Relaxed crystal structures

Mg2ZnWO6 (R3), relaxed in r2SCAN:
{"group": "R3", "cell": {"a": 5.158, "c": 13.818}, "sites": [["Mg", "3a", 0, 0, 0], ["Mg", "3a", 0, 0, 0.2959], ["Zn", "3a", 0, 0, 0.5401], ["W", "3a", 0, 0, 0.7926], ["O", "9b", 0.0171, 0.298, 0.8913], ["O", "9b", 0.0356, 0.6914, 0.3929]]}
